Relaxed surfaces of Rh6BiSn5 (P-6)

Miller indices refer to the conventional cell with roughly a = 5.6 Å, c = 8.7 Å. A slab's termination, or an adsorbate's site, needn't be the most stable one. Unless it was free, the lattice is the bulk crystal's, which may come from another functional.

A (0001) slab (4 Bi, 24 Rh and 20 Sn atoms), relaxed in r2SCAN:
48
Lattice="5.6192 0 0 0 9.7328 0 0 0 31.8681" pbc="T T F"
Bi 2.829 8.253 7.299
Sn 0.001 6.372 7.391
Sn 5.618 0.161 9.302
Sn 2.808 4.693 9.304
Rh 1.64 7.029 9.426
Rh 4.437 7.563 9.444
Rh 2.638 0.032 9.481
Rh 5.453 4.821 9.48
Rh 4.17 2.357 9.586
Rh 1.368 2.496 9.586
Sn 0.035 6.479 11.532
Sn 2.832 8.127 11.542
Sn 2.764 1.629 11.628
Sn 5.572 3.228 11.621
Sn 0 0.004 13.687
Rh 2.602 0.004 13.733
Sn 2.806 4.868 13.687
Rh 5.412 4.884 13.724
Rh 1.501 7.127 13.706
Rh 4.33 7.477 13.702
Rh 4.301 2.244 13.775
Rh 1.506 2.612 13.772
Sn 5.616 6.487 15.908
Bi 2.81 8.113 15.912
Sn 2.806 1.621 15.96
Bi 0 3.247 15.956
Rh 2.602 0.017 18.144
Rh 5.412 4.871 18.135
Rh 1.492 7.111 18.094
Rh 4.316 7.478 18.096
Sn 5.615 0.001 18.181
Rh 4.311 2.261 18.162
Rh 1.52 2.611 18.166
Sn 2.809 4.871 18.181
Sn 5.574 6.496 20.241
Sn 2.763 8.094 20.247
Sn 2.844 1.613 20.336
Sn 0.022 3.261 20.326
Rh 1.36 7.223 22.282
Rh 4.177 7.362 22.282
Rh 4.45 2.162 22.442
Rh 1.628 2.696 22.424
Rh 5.448 4.898 22.387
Rh 2.643 9.687 22.388
Sn 2.808 5.028 22.566
Sn 5.618 9.559 22.564
Sn 2.81 1.505 24.477
Bi 0.02 3.387 24.569

A (0001) slab (2 Bi, 12 Rh and 10 Sn atoms), relaxed in r2SCAN with the first 12 atoms held:
24
Lattice="5.6192 0 0 -2.8096 4.8664 0 0 0 29.6598" pbc="T T F"
Sn 0 0 11.491
Rh 2.6 0.009 11.517
Rh 4.312 2.248 11.517
Rh 1.517 2.61 11.517
Sn 2.81 1.622 13.726
Bi 0 3.244 13.726
Rh 2.6 0.009 15.934
Rh 4.312 2.248 15.934
Rh 1.517 2.61 15.934
Sn 0 0 15.961
Sn 2.81 1.622 18.078
Sn 0 3.244 18.078
Sn 0 0 7.08
Rh 2.68 0 7.337
Rh -1.34 2.32 7.337
Rh 1.47 2.546 7.337
Sn 2.81 1.622 9.366
Sn 0 3.244 9.362
Sn 0 0 20.236
Rh -1.294 2.262 20.206
Rh 1.497 2.615 20.206
Rh -0.204 4.856 20.206
Sn 2.81 1.622 22.356
Bi 0 3.244 22.526
